Relaxed crystal structures

RbOs2O6 (Fd-3m), relaxed in PBE:
{"group": "Fd-3m", "origin": 2, "cell": {"a": 10.208}, "sites": [["Rb", "8a", 0.125, 0.125, 0.125], ["Os", "16d", 0.5, 0.5, 0.5], ["O", "48f", 0.4355, 0.125, 0.125]]}

CsOs2O6 (Fd-3m), relaxed in PBE:
{"group": "Fd-3m", "origin": 2, "cell": {"a": 10.243}, "sites": [["Cs", "8a", 0.125, 0.125, 0.125], ["Os", "16d", 0.5, 0.5, 0.5], ["O", "48f", 0.4366, 0.125, 0.125]]}

KOsO3 (Pm-3m), relaxed in PBE:
{"group": "Pm-3m", "cell": {"a": 3.916}, "sites": [["K", "1b", 0.5, 0.5, 0.5], ["Os", "1a", 0, 0, 0], ["O", "3d", 0.5, 0, 0]]}

KOs2O6 (Fm-3m), relaxed in PBE:
{"group": "Fm-3m", "cell": {"a": 7.677}, "sites": [["K", "4a", 0, 0, 0], ["Os", "8c", 0.25, 0.25, 0.25], ["O", "24d", 0, 0.25, 0.25]]}

Ba3Os2O9 (R-3m), relaxed in PBE:
{"group": "R-3m", "cell": {"a": 5.718, "c": 21.03}, "sites": [["Ba", "3a", 0, 0, 0], ["Ba", "6c", 0, 0, 0.21], ["Os", "6c", 0, 0, 0.3889], ["O", "9e", 0.5, 0, 0], ["O", "18h", 0.1754, 0.8246, 0.1036]]}

Sr3Os2O9 (R-3m), relaxed in PBE:
{"group": "R-3m", "cell": {"a": 5.554, "c": 20.297}, "sites": [["Sr", "3a", 0, 0, 0], ["Sr", "6c", 0, 0, 0.2069], ["Os", "6c", 0, 0, 0.391], ["O", "9e", 0.5, 0, 0], ["O", "18h", 0.1695, 0.8305, 0.1065]]}

TlOs2O6 (Fd-3m), relaxed in PBE:
{"group": "Fd-3m", "origin": 2, "cell": {"a": 10.185}, "sites": [["Tl", "8a", 0.125, 0.125, 0.125], ["Os", "16d", 0.5, 0.5, 0.5], ["O", "48f", 0.4348, 0.125, 0.125]]}

La3Os2O10 (C2/m), relaxed in PBE:
{"group": "C2/m", "cell": {"a": 7.941, "b": 8.005, "c": 7.024, "beta": 115.6}, "sites": [["La", "2b", 0, 0.5, 0], ["La", "4h", 0, 0.2435, 0.5], ["Os", "4i", 0.1301, 0, 0.1754], ["O", "4i", 0.1429, 0, 0.898], ["O", "4i", 0.4019, 0, 0.2824], ["O", "4i", 0.1701, 0, 0.4717], ["O", "8j", 0.1379, 0.2379, 0.2102]]}

Ba3Os2O9 (R3m), relaxed in PBE:
{"group": "R3m", "cell": {"a": 5.884, "c": 21.356}, "sites": [["Ba", "3a", 0, 0, 0.99], ["Ba", "3a", 0, 0, 0.222], ["Ba", "3a", 0, 0, 0.777], ["Os", "3a", 0, 0, 0.3902], ["Os", "3a", 0, 0, 0.5122], ["O", "9b", 0.8446, 0.1554, 0.4511], ["O", "9b", 0.1581, 0.8419, 0.5556], ["O", "9b", 0.1531, 0.8469, 0.3438]]}

K2OsO4 (I4/mmm), relaxed in PBE:
{"group": "I4/mmm", "cell": {"a": 3.886, "c": 13.709}, "sites": [["K", "4e", 0, 0, 0.344], ["Os", "2a", 0, 0, 0], ["O", "4c", 0, 0.5, 0], ["O", "4e", 0, 0, 0.1381]]}
